Relaxed surfaces of TiIr3 (Pm-3m)

Miller indices refer to the conventional cell with roughly a = 3.8 Å. A slab's termination, or an adsorbate's site, needn't be the most stable one. Unless it was free, the lattice is the bulk crystal's, which may come from another functional.

A (111) slab with N added as an adsorbate (Ir12NTi4), relaxed in RPBE with the first 8 atoms held:
17
Lattice="5.5052 0 0 2.7526 4.7676 0 0 0 21.4425" pbc="T T F"
Ti 0 0 6.21
Ir 4.148 2.395 6.156
Ir 6.862 2.395 6.156
Ir 5.505 4.745 6.156
Ti 5.505 3.178 8.265
Ir 1.369 0.79 8.36
Ir 4.136 0.79 8.36
Ir 2.753 3.187 8.36
Ti 2.753 1.589 10.624
Ir 5.505 1.572 10.599
Ir 4.114 3.982 10.599
Ir 6.896 3.982 10.599
Ti 0 0 12.725
Ir 4.157 2.4 12.841
Ir 6.853 2.4 12.841
Ir 5.505 4.735 12.841
N 2.753 1.59 13.944

A (111) slab with N added as an adsorbate (Ir12NTi4), relaxed in RPBE with the first 8 atoms held:
17
Lattice="5.5052 0 0 2.7526 4.7676 0 0 0 21.4425" pbc="T T F"
Ti 0 0 6.21
Ir 4.148 2.395 6.156
Ir 6.862 2.395 6.156
Ir 5.505 4.745 6.156
Ti 5.505 3.178 8.265
Ir 1.369 0.79 8.36
Ir 4.136 0.79 8.36
Ir 2.753 3.187 8.36
Ir 5.499 1.598 10.594
Ir 4.125 3.975 10.554
Ir 6.871 3.974 10.594
Ti 2.743 1.595 10.656
Ir 1.426 2.355 12.731
Ir 2.819 0.022 12.832
Ti 5.489 0.009 12.847
Ir 4.143 2.315 12.832
N 4.157 3.957 13.905

A (111) slab with O added as an adsorbate (Ir12OTi4), relaxed in RPBE with the first 8 atoms held:
17
Lattice="5.5052 0 0 2.7526 4.7676 0 0 0 21.4425" pbc="T T F"
Ti 0 0 6.21
Ir 4.148 2.395 6.156
Ir 6.862 2.395 6.156
Ir 5.505 4.745 6.156
Ti 5.505 3.178 8.265
Ir 1.369 0.79 8.36
Ir 4.136 0.79 8.36
Ir 2.753 3.187 8.36
Ir 5.502 1.589 10.6
Ir 4.134 3.97 10.554
Ir 6.881 3.976 10.6
Ti 2.75 1.591 10.652
Ir 1.424 2.356 12.734
Ir 2.855 0.043 12.824
Ir 4.143 2.274 12.824
Ti 2.772 4.756 12.811
O 4.111 3.983 13.986

A (111) slab with O added as an adsorbate (Ir12OTi4), relaxed in RPBE with the first 8 atoms held:
17
Lattice="5.5052 0 0 2.7526 4.7676 0 0 0 21.4425" pbc="T T F"
Ti 0 0 6.21
Ir 4.148 2.395 6.156
Ir 6.862 2.395 6.156
Ir 5.505 4.745 6.156
Ti 5.505 3.178 8.265
Ir 1.369 0.79 8.36
Ir 4.136 0.79 8.36
Ir 2.753 3.187 8.36
Ir 5.505 1.612 10.577
Ir 4.116 4.001 10.59
Ir 6.894 4.001 10.59
Ti 2.753 1.595 10.653
Ir 2.753 0.086 12.74
Ir 4.193 2.406 12.827
Ir 6.818 2.406 12.827
Ti 5.505 0.012 12.852
O 2.753 3.253 14.063
